Relaxed point defects in Al2Ba7Se9 (P312)

Each is one defect in a periodic cell, named by the atoms that it adds and removes. Nearby atoms may have rearranged, and its site needn't be the most stable one. Unless it was free, the lattice is the bulk crystal's, which may come from another functional.

One Se vacancy (Al8Ba28Se35), relaxed in r2SCAN+rVV10:
71
Lattice="0 0 11.9881 15.7158 0 11.9881 -7.8579 13.6103 11.9881" pbc="T T T"
Al -0.003 0.021 1.247
Se -1.108 2.114 2.058
Ba 5.168 0.017 4.026
Se -3.925 6.805 6.011
Ba 2.683 0.011 7.933
Ba 2.63 4.459 7.955
Se 1.106 2.078 9.886
Se 8.953 2.078 9.917
Se -2.659 4.797 9.948
Se -2.831 8.882 9.959
Al 7.847 0 10.719
Al -3.919 6.794 10.886
Ba 0.031 4.425 11.907
Ba -3.955 11.326 11.995
Al 3.91 6.812 13.245
Al -3.693 6.768 13.455
Se 6.732 2.057 14.046
Se 6.258 6.715 14.05
Se -5.049 8.936 14.041
Se -5.519 13.546 14.047
Se 2.626 4.83 14.063
Se 2.816 8.891 14.072
Ba 13.016 0.054 16.005
Ba 1.361 2.305 16.021
Ba 9.222 2.326 15.993
Ba 5.261 4.443 16.002
Ba 13.075 4.511 15.983
Ba -2.593 9.086 16.001
Ba 1.295 11.28 16.026
Ba 1.399 6.855 16.143
Se 11.786 2.309 17.949
Se 15.705 0.006 17.97
Se 3.923 2.266 17.972
Se 7.857 4.547 17.986
Se -0.008 4.57 17.954
Se 3.976 6.809 18.007
Se -0.016 9.055 17.968
Se -3.933 11.311 17.967
Se -0.015 13.605 17.983
Ba 10.532 0.056 19.923
Ba 6.485 2.311 19.943
Ba 14.333 2.316 19.921
Ba 6.544 11.269 19.93
Ba 10.486 4.477 19.966
Ba -1.274 6.845 19.977
Ba 6.654 6.846 19.983
Ba 2.546 9.127 19.963
Ba 10.421 9.088 19.974
Ba -1.325 11.255 19.953
Se 5.175 4.816 21.912
Se 1.565 6.702 21.908
Se 9.456 6.709 21.946
Se 5.015 8.89 21.912
Se -6.62 11.621 21.9
Se 1.258 11.624 21.887
Se -2.362 13.519 21.895
Al 3.922 6.802 22.715
Ba 7.894 4.534 23.994
Ba 3.918 11.358 23.969
Al -0.013 13.593 25.227
Se -1.261 11.591 26.04
Se 6.589 11.645 26.027
Se 2.339 13.511 26.037
Se 10.488 4.747 26.056
Ba 9.132 6.847 27.968
Ba 5.33 9.13 27.991
Ba 9.173 11.252 27.973
Se 7.867 9.071 29.971
Se 3.922 11.343 29.961
Se 5.499 13.532 33.876
Al 7.845 13.607 34.69
